Relaxed crystal structures

Cd7P10 (Fdd2), relaxed in r2SCAN:
{"group": "Fdd2", "cell": {"a": 23.102, "b": 27.709, "c": 4.645}, "sites": [["Cd", "8a", 0, 0, 0], ["Cd", "16b", 0.0029, 0.201, 0.4763], ["Cd", "16b", 0.117, 0.2879, 0.6587], ["Cd", "16b", 0.1192, 0.4184, 0.2796], ["P", "16b", 0.0338, 0.1339, 0.8369], ["P", "16b", 0.0367, 0.0642, 0.6321], ["P", "16b", 0.0417, 0.4365, 0.8641], ["P", "16b", 0.0445, 0.3701, 0.6096], ["P", "16b", 0.0822, 0.2484, 0.1998]]}

BaCdP (C2/m), relaxed in r2SCAN:
{"group": "C2/m", "cell": {"a": 11.018, "b": 4.55, "c": 7.211, "beta": 100.22}, "sites": [["Ba", "4i", 0.1206, 0, 0.2983], ["Cd", "4i", 0.3818, 0, 0.0665], ["P", "4i", 0.1802, 0, 0.7627]]}
